Relaxed structures: amorphous SiO2/HfO2 with an oxide layer of 75% Ti and 25% Pa

Each slab has the added oxide between SiO2 below and HfO2 above. Learned potentials melted, quenched and relaxed it. DFT then relaxed only its middle, for up to 12 steps.

A slab (Hf24O113Pa2Si24Ti6), relaxed in r2SCAN:
169
Lattice="10.5 0 0 0 10.5 0 0 0 29" pbc="T T F"
O 3.78 10.468 5.023
O 1.109 0.936 5.102
O 9.047 0.356 5.312
O 6.567 9.819 5.282
O 8.426 7.992 5.44
Si 2.573 0.771 5.782
Si 8.095 9.594 5.814
Si 10.237 1.318 5.937
O 10.096 2.97 5.947
O 6.473 6.124 5.939
Si 5.128 10.182 5.947
O 3.135 2.263 6.121
O 8.878 5.301 6.186
Si 7.968 6.648 6.296
O 5.051 3.951 6.466
O 5.435 1.147 6.629
O 4.681 8.892 6.832
Si 4.541 2.48 6.917
Si 9.962 4.317 6.909
Si 5.628 5.337 7.089
O 0.673 5.413 7.188
O 2.347 10.496 7.218
O 8.275 9.634 7.427
O 10.433 0.871 7.491
O 2.32 7.533 7.607
O 4.578 6.407 7.697
Si 3.906 7.888 7.846
O 7.896 7.128 7.865
Si 0.96 6.769 8.082
O 10.276 7.886 8.07
Si 1.273 0.52 8.322
O 6.603 4.826 8.288
O 9.624 3.639 8.356
Si 8.754 8.41 8.378
O 4.354 2.448 8.524
O 2.002 1.756 9.089
O 3.982 8.337 9.346
O 1.271 6.317 9.597
O 0.7 10.227 9.632
Si 3.51 1.755 9.686
Si 6.718 4.906 9.925
O 8.388 8.844 9.855
O 4.143 0.307 10.041
Si 9.477 3.471 9.982
O 7.95 3.92 10.32
O 9.882 1.957 10.504
O 5.39 4.231 10.522
Si 4.251 9.281 10.585
O 6.745 6.362 10.695
O 10.355 4.561 10.816
Si 0.45 6.063 10.948
Si 0.159 0.563 10.971
O 3.504 2.594 11.057
O 9.917 7.267 11.176
O 5.668 8.812 11.161
Si 8.991 8.576 11.334
Si 4.573 3.605 11.719
O 3.082 9.034 11.686
O 9.698 9.976 11.739
Si 6.391 7.52 11.834
O 1.387 0.81 12.009
O 1.403 6.159 12.246
O 7.813 8.137 12.341
O 3.747 4.703 12.553
O 5.524 2.831 12.792
Ti 2.741 10.346 12.853
O 4.512 0.388 13.098
O 5.52 7.024 13.11
Ti 2.221 5.086 13.386
O 1.107 3.667 13.6
Si 4.942 1.741 13.842
O 3.507 2.292 14.444
O 2.382 9.51 14.37
O 2.89 6.087 14.823
Hf 4.825 6.978 14.97
O 5.958 1.654 15.114
O 9.391 2.288 15.052
O 8.179 10.291 15.079
Ti 0.293 3.514 15.189
O 5.834 5.45 15.638
O 5.715 8.634 15.596
Si 9.294 0.794 15.702
O 0.459 5.252 15.715
O 0.263 0.178 15.912
Si 3.138 2.351 16.032
O 1.601 2.792 16.17
Hf 1.84 9.585 16.27
Ti 1.712 6.445 16.39
Pa 6.42 3.601 16.503
O 0.734 7.907 16.479
Pa 6.557 10.261 16.526
O 3.284 0.826 16.637
O 3.333 7.806 16.562
O 4.087 3.531 16.659
O 8.234 4.141 17.069
O 8.501 0.99 17.15
O 5.817 1.308 17.883
O 2.292 5.89 18.12
O 7.424 9.082 18.138
O 2.326 9.611 18.333
O 0.196 2.136 18.5
O 5.822 3.72 18.491
O 4.838 6.184 18.533
O 4.913 9.447 18.457
O 7.635 6.142 18.604
O 10.063 6.092 18.582
Hf 3.659 7.813 18.663
O 9.981 9.636 18.72
Hf 3.742 0.672 18.775
O 3.006 2.533 18.789
Hf 3.763 4.402 18.804
Ti 9.267 1.069 18.946
Hf 8.873 7.818 18.928
Ti 8.734 4.596 19.021
O 8.32 2.709 19.123
Hf 0.985 6.01 20.012
O 2.172 7.742 20.038
Hf 1.01 9.548 20.048
Hf 6.348 9.539 20.022
O 7.601 0.636 20.075
Hf 1.304 2.494 20.091
Hf 6.546 2.504 20.052
Hf 6.231 6.108 20.077
O 2.217 4.405 20.194
O 2.305 0.668 20.285
O 5.037 0.871 20.428
O 10.166 4.325 20.414
O 7.473 4.473 20.441
O 7.504 7.889 20.41
O 10.203 7.808 20.523
O 4.917 7.867 20.473
O 10.295 0.854 20.583
O 4.859 4.415 20.553
O 0.845 2.588 22.164
O 6.098 2.589 22.17
O 0.848 6.085 22.162
O 6.097 6.09 22.17
O 0.847 9.586 22.164
O 6.1 9.585 22.168
O 3.572 2.591 22.366
O 8.818 2.59 22.358
O 3.571 6.092 22.364
O 8.82 6.092 22.357
O 3.57 9.593 22.366
O 8.822 9.589 22.358
Hf 9.935 0.841 22.646
Hf 9.935 4.34 22.644
Hf 9.936 7.84 22.645
Hf 4.686 0.841 22.657
Hf 4.686 4.343 22.655
Hf 4.684 7.843 22.656
Hf 2.099 2.59 23.75
Hf 7.352 2.588 23.752
Hf 2.098 6.088 23.75
Hf 7.354 6.09 23.751
Hf 2.097 9.589 23.752
Hf 7.354 9.587 23.752
O 0.806 0.84 24.119
O 6.06 0.839 24.127
O 0.805 4.341 24.118
O 6.059 4.343 24.127
O 0.805 7.84 24.119
O 6.058 7.845 24.126
O 3.246 0.841 24.181
O 8.501 0.839 24.173
O 3.247 4.341 24.178
O 8.499 4.34 24.17
O 3.244 7.841 24.179
O 8.502 7.839 24.175

A slab (Hf24O113Pa2Si24Ti6), relaxed in r2SCAN:
169
Lattice="10.5 0 0 0 10.5 0 0 0 29" pbc="T T F"
O 0.8 4.905 5.323
O 2.121 7.28 5.307
O 3.674 9.359 5.612
O 4.831 1.484 5.717
O 0.813 2.128 5.669
O 10.127 7.461 5.678
O 3.021 3.514 5.784
Si 0.868 6.426 5.891
O 6.137 9.443 5.948
Si 1.425 3.586 6.072
O 0.05 10.174 6.081
Si 4.831 10.38 6.191
Si 3.241 7.932 6.279
Si 4.372 2.923 6.472
O 5.405 4.219 6.457
O 4.287 6.705 6.464
Si 9.913 8.779 6.632
O 6.742 6.724 6.7
Si 0.687 0.964 6.818
Si 6.857 8.357 6.944
O 8.355 8.876 6.862
Si 5.452 5.758 7.07
O 1.055 6.288 7.51
O 2.126 0.716 7.561
O 1.073 3.748 7.647
O 2.691 8.242 7.797
O 4.603 10.493 7.783
O 10.264 1.556 8.042
O 4.023 2.496 8.016
O 0.096 8.623 8.094
Si 3.498 0.993 8.414
Si 1.317 7.613 8.4
O 6.269 8.581 8.43
O 5.309 5.519 8.677
Si 0.381 2.865 8.801
O 9.571 3.579 9.406
O 3.286 0.433 9.918
O 3.134 4.795 9.927
O 1.486 7.193 9.903
O 1.486 2.764 10.046
Si 6.793 8.533 9.952
Si 4.451 5.724 10.083
O 8.218 9.256 10.182
O 6.997 6.974 10.336
Si 2.634 3.616 10.907
O 3.963 7.096 10.887
Si 9.556 4.043 10.951
O 5.789 9.277 10.973
O 3.869 2.524 11.144
O 5.488 5.04 11.137
O 0.269 5.106 11.11
O 8.157 4.752 11.229
Si 0.692 6.655 11.195
O 9.892 7.566 11.24
Si 3.376 0.999 11.421
Si 6.931 5.766 11.4
Si 9.169 8.981 11.461
O 10.146 10.257 11.552
O 9.814 2.74 11.882
O 2.01 0.915 12.284
O 1.713 6.817 12.406
Si 3.242 7.34 12.402
Si 5.863 9.981 12.425
O 4.479 0.407 12.467
Ti 0.159 1.21 12.468
O 6.335 3.217 12.542
O 2.591 4.064 12.46
O 7.058 0.536 12.644
O 6.928 6.294 12.904
O 8.38 8.709 12.851
O 3.17 8.793 13.119
O 4.108 6.301 13.346
Ti 7.214 2.087 13.633
Pa 4.541 3.726 13.612
O 5.745 8.918 13.643
O 9.26 6.298 13.91
O 9.984 1.032 14.092
O 8.526 3.428 14.239
Si 8.776 7.832 14.178
Ti 5.57 6.964 14.3
Ti 7.88 5.174 14.432
Ti 3.241 10.332 14.352
O 3.226 1.849 14.482
O 5.912 2.256 14.749
O 5.972 5.149 14.819
O 9.944 8.626 14.923
O 7.416 7.658 15.112
O 1.74 10.251 15.267
O 3.605 4.093 15.464
O 4.628 10.264 15.584
O 1.161 3.051 15.657
Ti 6.259 9.249 15.745
O 7.683 10.304 15.722
Si 2.744 2.72 15.817
O 4.928 7.51 15.833
Hf 10.275 10.312 15.783
Hf 9.753 3.312 15.957
O 8.422 5.028 16.14
O 9.33 1.603 16.739
O 3.191 2.017 17.2
O 9.658 9.681 17.616
O 2.671 6.994 17.688
O 6.182 9.548 17.662
O 6.251 1.606 17.754
O 10.062 4.189 17.755
O 6.274 4.417 17.774
O 2.676 4.505 17.848
Pa 4.529 5.8 17.757
O 9.845 6.832 17.804
O 6.45 6.902 17.804
O 2.916 9.764 17.8
Hf 7.913 0.443 17.924
Hf 4.455 0.447 17.98
Hf 1.062 5.821 18.249
Hf 8.089 5.763 18.151
O 1.088 1.987 19.2
Hf 6.252 3.05 19.241
O 8.219 1.961 19.256
Hf 2.763 3.054 19.273
Hf 9.876 8.438 19.278
Hf 2.72 8.509 19.266
Hf 9.951 2.986 19.411
O 4.531 7.216 19.38
Hf 6.319 8.303 19.354
O 4.435 1.921 19.461
O 1.055 7.202 19.642
O 8.108 7.258 19.598
O 4.56 4.481 19.667
O 8.076 4.478 19.715
O 4.631 9.753 19.742
O 7.963 9.791 19.656
O 1.02 4.508 19.818
O 1.004 9.648 19.81
O 9.798 3.347 21.405
O 2.799 3.35 21.401
O 6.296 3.352 21.402
O 2.798 8.598 21.416
O 6.296 8.6 21.417
O 9.797 8.596 21.415
O 2.799 0.624 21.604
O 6.301 0.625 21.606
O 9.799 0.619 21.609
O 2.798 5.877 21.601
O 6.303 5.876 21.606
O 9.8 5.874 21.602
Hf 1.049 4.762 21.887
Hf 4.549 4.764 21.887
Hf 8.051 4.762 21.89
Hf 1.05 10.01 21.9
Hf 4.549 10.012 21.9
Hf 8.048 10.01 21.902
Hf 2.8 2.101 22.986
Hf 6.299 2.1 22.987
Hf 9.8 2.096 22.988
Hf 2.799 7.343 22.996
Hf 6.301 7.345 22.997
Hf 9.801 7.343 22.996
O 1.05 0.952 23.418
O 4.55 0.953 23.417
O 8.049 0.951 23.422
O 1.052 3.391 23.357
O 4.545 3.392 23.357
O 8.045 3.389 23.359
O 1.048 6.196 23.417
O 4.549 6.197 23.416
O 8.055 6.196 23.42
O 1.049 8.638 23.372
O 4.548 8.638 23.372
O 8.044 8.636 23.373

A slab (Hf24O113Pa2Si24Ti6), relaxed in r2SCAN:
169
Lattice="10.5 0 0 0 10.5 0 0 0 29" pbc="T T F"
O 8.537 1.519 5.185
O 7.627 9.33 5.221
O 7.318 6.586 5.287
O 9.685 7.836 5.417
O 0.241 3.421 5.528
O 8.149 4.062 5.46
O 1.026 5.926 5.691
Si 9.214 2.897 5.844
O 5.529 4.662 5.832
Si 7.677 0.293 5.916
Si 8.112 7.9 5.852
Si 7.079 5.138 6.022
O 2.837 4.144 6.079
O 6.146 0.677 6.349
Si 1.261 4.443 6.329
Si 0.442 7.311 6.27
O 1.574 8.473 6.536
Si 4.309 4.074 6.758
O 4.557 2.524 7.07
O 8.451 0.153 7.334
O 9.367 2.627 7.442
O 7.882 7.853 7.473
O 7.405 5.312 7.613
Si 5.653 1.527 7.669
O 10.353 6.924 7.721
O 3.285 7.091 7.834
O 0.984 4.418 7.949
Si 2.449 8.462 7.919
Si 8.473 1.536 8.202
O 4.376 4.827 8.192
O 7.002 2.208 8.272
O 3.362 9.729 8.267
Si 7.291 6.694 8.462
O 5.745 7.101 8.61
Si 4.351 6.326 8.768
O 5.172 0.784 8.987
Si 0.135 7.514 9.23
O 1.444 8.437 9.178
Si 0.765 4.622 9.547
Si 3.941 10.448 9.543
O 9.107 1.076 9.671
O 7.868 6.697 9.937
O 0.423 6.143 10.008
O 9.586 8.473 10.014
O 2.75 0.876 10.063
O 9.961 3.863 10.197
O 2.146 4.235 10.324
O 3.847 6.29 10.294
O 4.506 9.437 10.657
Si 8.242 8.041 10.805
O 7.127 9.22 10.826
Si 9.616 1.069 11.233
Si 3.051 5.25 11.259
O 0.678 1.587 11.363
Si 2.195 1.087 11.546
Si 9.251 3.806 11.655
Si 5.777 9.614 11.652
O 8.716 2.287 11.911
O 8.137 4.909 12.017
O 5.759 0.681 12.156
O 4.145 4.544 12.203
O 1.988 6.031 12.21
O 3.338 1.976 12.307
O 8.435 7.503 12.296
O 9.539 10.328 12.281
O 2.204 10.205 12.413
O 10.356 3.854 12.894
O 5.539 8.663 12.918
Si 4.691 1.477 13.102
Si 8.033 6.147 13.115
O 6.575 6.292 13.788
O 0.408 8.112 13.785
O 5.271 2.712 13.945
Pa 0.861 5.666 13.932
Si 2.803 9.996 13.899
Ti 4.073 4.305 14.045
Ti 9.861 9.544 14.014
O 4.124 0.383 14.182
O 9.223 5.964 14.176
Ti 5.121 7.4 14.205
O 2.368 4.007 14.329
O 3.111 8.462 14.273
Ti 9.534 2.888 14.425
O 3.959 6.089 14.449
O 7.829 3.264 14.594
O 8.16 9.26 14.558
O 9.873 1.183 15.032
O 1.613 10.379 14.952
O 10.319 4.04 15.578
Ti 1.66 8.29 15.607
O 1.496 6.493 15.676
O 6.428 1.079 15.791
Ti 6.51 2.869 15.826
O 5.117 4.171 15.934
O 5.438 8.182 15.851
Hf 6.8 9.663 15.904
O 10.423 9.037 16.083
Hf 0.574 0.634 16.675
O 2.726 8.529 17.021
O 7.966 3.332 17.222
O 7.924 9.332 17.456
O 2.357 0.667 17.608
O 0.329 2.547 17.73
Pa 9.676 4.55 17.68
O 8.455 6.366 17.676
O 5.731 2.627 17.817
O 5.795 6.345 17.816
Hf 4.715 4.566 17.899
O 0.398 6.475 17.934
O 5.322 9.906 17.9
Hf 4.438 7.914 18.027
Hf 9.633 8.154 18.079
O 3.319 5.993 18.243
O 0.09 9.981 18.224
Hf 4.29 1.213 18.358
O 3.312 3.139 18.364
O 8.144 1.03 19.201
Hf 7.207 2.733 19.289
Hf 7.157 6.352 19.322
Hf 7.034 9.868 19.317
Hf 1.632 2.604 19.364
Hf 1.767 6.509 19.392
Hf 1.752 9.915 19.422
O 8.415 4.495 19.481
O 3.031 8.24 19.512
O 8.284 8.127 19.606
O 0.854 4.535 19.668
O 5.776 4.55 19.708
O 5.741 8.026 19.745
O 0.486 8.117 19.828
O 3.1 0.981 19.905
O 5.723 1.099 19.851
O 0.55 1.061 19.977
O 1.676 2.812 21.492
O 6.923 2.816 21.471
O 1.674 6.316 21.495
O 6.921 6.32 21.474
O 1.675 9.818 21.494
O 6.921 9.827 21.47
O 4.394 2.819 21.675
O 9.648 2.813 21.68
O 4.392 6.32 21.672
O 9.649 6.317 21.682
O 4.392 9.82 21.673
O 9.648 9.816 21.677
Hf 0.266 1.065 21.974
Hf 5.511 1.07 21.954
Hf 0.263 4.565 21.977
Hf 5.51 4.57 21.955
Hf 0.264 8.068 21.977
Hf 5.509 8.071 21.953
Hf 2.93 2.816 23.074
Hf 8.171 2.814 23.06
Hf 2.93 6.317 23.075
Hf 8.171 6.318 23.061
Hf 2.93 9.817 23.075
Hf 8.171 9.818 23.059
O 6.879 1.074 23.431
O 6.878 4.571 23.428
O 6.879 8.077 23.424
O 1.635 1.069 23.451
O 4.079 1.066 23.492
O 9.321 1.064 23.493
O 1.633 4.567 23.451
O 4.077 4.569 23.489
O 9.317 4.564 23.492
O 1.635 8.069 23.451
O 4.079 8.067 23.491
O 9.319 8.068 23.494

A slab (Hf24O113Pa2Si24Ti6), relaxed in r2SCAN:
169
Lattice="10.5 0 0 0 10.5 0 0 0 29" pbc="T T F"
O 0.289 7.352 5.215
O 8.168 8.371 5.213
O 5.524 9.154 5.345
O 7.539 0.433 5.373
O 8.546 5.795 5.423
O 2.95 8.216 5.42
O 7.878 3.098 5.749
Si 9.219 7.242 5.748
Si 7.068 9.426 5.815
O 3.415 0.221 6.075
O 9.895 1.526 6.142
O 10.325 4.081 6.12
Si 1.636 7.568 6.141
Si 4.06 9.236 6.074
Si 8.732 4.411 6.241
Si 8.265 1.59 6.25
O 1.94 2.366 6.268
Si 0.412 2.685 6.685
O 2.099 6.208 6.914
Si 2.875 1.327 7.119
O 1.203 8.597 7.331
O 9.375 7.399 7.365
O 7.112 9.356 7.447
O 4.313 8.902 7.625
O 7.849 1.303 7.829
O 4.19 2.051 7.765
O 8.316 4.594 7.785
Si 10.303 8.498 8.129
O 9.588 9.929 8.079
O 1.874 0.763 8.309
O 0.317 2.795 8.314
O 5.764 4.244 8.314
O 3.12 4.274 8.339
Si 2.657 5.803 8.389
Si 8.041 10.284 8.415
Si 4.426 3.384 8.668
O 3.954 6.67 8.845
Si 7.208 4.566 8.941
Si 4.354 8.221 9.078
Si 1.001 1.72 9.315
O 1.536 5.978 9.542
O 0.002 8.058 9.672
O 7.057 5.918 9.785
O 5.76 8.144 9.868
O 7.762 9.987 9.939
O 7.656 3.437 10.015
O 10.325 0.964 10.134
O 3.364 9.038 10.06
O 4.578 3.011 10.211
O 1.94 2.356 10.498
Si 0.775 6.962 10.579
Si 6.331 6.943 10.79
O 6.073 0.88 10.851
Si 5.234 2.121 11.349
Si 7.418 0.041 11.434
O 10.257 6.088 11.466
Si 7.731 3.235 11.596
O 1.782 7.715 11.615
Si 2.77 9.004 11.568
Si 9.828 0.866 11.663
O 8.338 1.691 11.73
O 5.098 6.343 11.706
O 7.473 7.42 11.821
O 1.901 10.378 11.765
O 9.065 10.012 12.018
Ti 2.195 1.606 12.147
O 6.257 3.048 12.255
O 4.074 1.714 12.379
O 8.516 4.353 12.38
O 0.298 1.716 12.611
O 6.733 9.861 12.742
Si 9.761 5.329 12.798
O 3.844 9.108 12.755
Si 4.798 5.959 13.273
O 0.351 4.362 13.436
O 4.238 4.443 13.376
Pa 7.612 8.18 13.772
O 2.349 2.263 14.033
O 9.259 6.351 13.957
O 6.214 6.194 14.076
O 3.728 6.916 14.08
Ti 4.318 9.332 14.547
Pa 4.55 2.721 14.607
Hf 0.517 2.774 14.577
O 9.461 8.808 14.582
O 4.58 0.587 14.847
O 9.801 1.262 15.02
O 5.897 8.661 15.051
O 6.445 3.798 15.39
O 1.387 6.548 15.466
Ti 3.103 6.781 15.837
Hf 10.015 7.106 15.803
O 4.42 5.34 15.986
Ti 6.288 5.443 15.96
O 3.377 8.671 16.049
Ti 9.468 10.291 15.961
O 7.765 7.059 16.055
O 7.76 9.922 16.17
O 0.641 3.653 16.278
O 3.897 2.815 16.488
O 0.099 8.843 16.679
Ti 6.876 8.553 17.124
O 5.323 7.617 17.476
O 9.967 6.092 17.603
O 9.86 0.524 17.735
O 2.67 5.675 17.747
O 6.054 5.126 17.896
O 2.603 0.255 17.989
Hf 4.175 4.15 17.989
O 5.899 10.12 17.965
Hf 0.743 4.423 18.065
Hf 4.076 9.249 18.269
Hf 0.801 9.67 18.403
O 2.258 8.231 18.452
O 7.552 2.281 18.706
O 7.643 7.825 18.666
O 2.334 3.35 18.764
O 4.653 2.511 19.135
O 10.099 3.309 19.114
Hf 6.179 1.111 19.391
Hf 9.27 1.563 19.396
Hf 6.052 6.573 19.374
Hf 2.767 1.555 19.513
Hf 9.402 6.773 19.477
O 10.303 8.471 19.547
Hf 2.691 6.675 19.568
O 4.406 7.894 19.759
O 0.851 0.577 19.946
O 4.289 5.345 19.881
O 0.809 5.735 19.889
O 4.237 0.103 19.97
O 7.765 5.652 20.036
O 7.837 0.157 20.072
O 2.542 1.436 21.633
O 6.038 1.433 21.632
O 9.541 1.431 21.632
O 2.534 6.684 21.628
O 6.041 6.682 21.63
O 9.543 6.681 21.63
O 2.54 4.158 21.823
O 6.041 4.156 21.823
O 9.541 4.153 21.819
O 2.541 9.41 21.824
O 6.04 9.406 21.822
O 9.541 9.406 21.821
Hf 0.792 0.026 22.115
Hf 4.292 0.027 22.116
Hf 7.791 0.024 22.114
Hf 0.79 5.276 22.112
Hf 4.29 5.274 22.111
Hf 7.792 5.273 22.112
Hf 2.54 2.691 23.216
Hf 6.04 2.689 23.215
Hf 9.541 2.689 23.214
Hf 2.539 7.939 23.212
Hf 6.04 7.939 23.212
Hf 9.541 7.938 23.213
O 0.791 1.398 23.587
O 4.291 1.399 23.588
O 7.79 1.397 23.584
O 0.788 3.84 23.641
O 4.29 3.84 23.641
O 7.792 3.839 23.642
O 0.79 6.647 23.586
O 4.287 6.649 23.579
O 7.792 6.647 23.582
O 0.789 9.089 23.642
O 4.291 9.089 23.641
O 7.79 9.088 23.641

A slab (Hf24O113Pa2Si24Ti6), relaxed in r2SCAN:
169
Lattice="10.5 0 0 0 10.5 0 0 0 29" pbc="T T F"
O 8.62 4.161 5.218
O 5.714 4.137 5.41
O 0.747 5.16 5.376
O 2.702 7.331 5.503
O 5.277 7.773 5.69
O 3.892 2.138 5.838
O 7.341 6.293 5.827
Si 7.195 4.681 5.888
Si 10.064 4.243 6.038
O 3.81 9.864 6.015
O 3.202 4.806 6.126
Si 2.022 5.938 6.093
Si 4.367 3.67 6.261
Si 3.845 8.242 6.258
O 0.061 2.708 6.387
Si 6.628 7.547 6.544
O 7.486 8.92 6.476
O 9.301 0.423 6.656
Si 3.911 0.792 6.796
Si 8.727 9.537 7.307
O 7.202 4.192 7.426
O 9.757 8.275 7.389
Si 9.943 1.676 7.511
O 9.688 4.899 7.489
O 1.394 6.51 7.476
O 2.667 0.768 7.807
O 5.21 1.019 7.792
O 4.679 3.568 7.85
O 3.847 7.892 7.862
O 6.277 7.185 8.111
Si 0.535 7.675 8.196
Si 8.517 4.153 8.346
O 1.433 8.998 8.44
O 8.979 2.593 8.463
O 0.371 0.977 8.642
Si 1.675 0.043 8.844
Si 5.148 2.332 8.779
O 8.257 10.079 8.758
Si 4.896 7.31 8.968
O 6.58 2.536 9.516
O 10.484 7.049 9.56
O 8.233 5.013 9.685
O 4.514 5.977 9.875
O 4.084 2.268 9.982
O 4.747 8.339 10.198
O 2.252 0.105 10.338
Si 8.238 9.936 10.362
O 2.069 5.843 10.602
O 7.115 8.869 10.772
Si 0.656 6.517 10.92
Si 7.18 2.265 11.015
O 9.641 9.447 10.962
O 7.772 0.784 11.109
Si 8.608 4.801 11.25
Si 3.562 5.722 11.218
O 4.865 0.002 11.262
Si 5.622 9.06 11.331
O 8.432 3.197 11.402
Si 4.359 2.741 11.514
O 10.135 5.362 11.47
Si 3.276 0.208 11.555
O 3.873 4.22 11.709
O 0.844 7.796 11.914
O 5.895 2.539 11.982
O 3.324 1.727 12.281
Si 10.205 8.882 12.389
O 7.888 5.472 12.517
O 3.543 6.454 12.679
O 2.761 9.891 12.82
O 5.638 8.597 12.861
O 9.202 7.941 13.263
O 10.471 10.187 13.326
O 0.972 5.468 13.679
Pa 9.347 5.984 14.104
Ti 2.465 6.188 14.226
O 8.423 2.178 14.398
Si 5.929 9.177 14.356
Pa 2.905 0.724 14.519
O 7.378 9.905 14.45
Hf 9.104 0.238 14.723
O 2 7.852 14.746
O 1.327 2.231 14.809
O 4.792 10.263 14.764
O 4.003 2.451 15.075
O 5.88 7.902 15.344
O 7.957 5.745 15.546
O 9.944 4.081 15.778
O 5.652 4.645 15.766
O 2.477 5.077 15.844
O 10.246 6.845 15.938
Ti 8.341 2.797 16.049
Ti 1.214 3.553 16.038
O 9.979 9.468 16.007
Ti 1.005 8.503 16.137
O 2.242 10.187 16.226
Ti 5.015 3.11 16.384
Hf 6.15 6.422 16.545
O 9.226 1.317 16.599
O 6.616 2.069 16.655
O 1.405 2.38 17.489
Hf 9.407 5.793 17.479
O 1.622 7.572 17.582
O 8.177 4.098 17.661
O 4.494 6.81 17.712
O 7.672 6.959 17.744
O 4.337 1.643 17.777
O 4.135 4.124 17.812
O 0.818 4.844 17.951
O 4.41 9.659 17.998
O 7.862 9.902 17.973
Hf 6.036 0.385 18.137
Hf 2.769 5.732 18.086
Hf 2.682 0.407 18.238
O 0.767 10.015 18.23
Ti 9.557 0.247 18.29
O 9.772 7.155 19.058
O 9.559 1.823 19.179
Hf 0.879 3.249 19.345
O 6.282 1.865 19.429
Hf 4.472 8.15 19.448
Hf 7.821 8.237 19.406
Hf 4.369 3.008 19.466
Hf 7.804 3.298 19.484
Hf 0.947 8.296 19.457
O 2.575 1.866 19.668
O 2.682 7.04 19.684
O 2.632 4.409 19.812
O 6.165 7.238 19.809
O 6.108 4.31 19.901
O 9.608 4.322 19.913
O 2.654 9.622 19.871
O 9.546 9.592 19.909
O 6.146 9.719 19.86
O 0.878 3.233 21.544
O 4.376 3.239 21.542
O 7.885 3.233 21.544
O 4.38 8.487 21.549
O 0.881 8.482 21.552
O 7.889 8.482 21.553
O 0.877 0.51 21.747
O 4.378 0.512 21.741
O 7.881 0.509 21.746
O 0.879 5.761 21.745
O 4.381 5.765 21.737
O 7.881 5.762 21.741
Hf 9.63 4.648 22.03
Hf 2.63 4.651 22.026
Hf 6.13 4.652 22.025
Hf 2.627 9.899 22.034
Hf 6.128 9.9 22.034
Hf 9.63 9.897 22.038
Hf 0.877 1.988 23.132
Hf 4.377 1.988 23.126
Hf 7.879 1.986 23.13
Hf 0.881 7.234 23.136
Hf 4.382 7.235 23.132
Hf 7.883 7.233 23.135
O 2.627 3.283 23.5
O 6.127 3.282 23.496
O 9.628 3.282 23.506
O 2.629 8.531 23.508
O 6.132 8.531 23.506
O 9.633 8.529 23.515
O 2.628 0.842 23.556
O 6.126 0.842 23.554
O 9.627 0.84 23.56
O 2.634 6.088 23.553
O 6.13 6.089 23.553
O 9.63 6.087 23.558
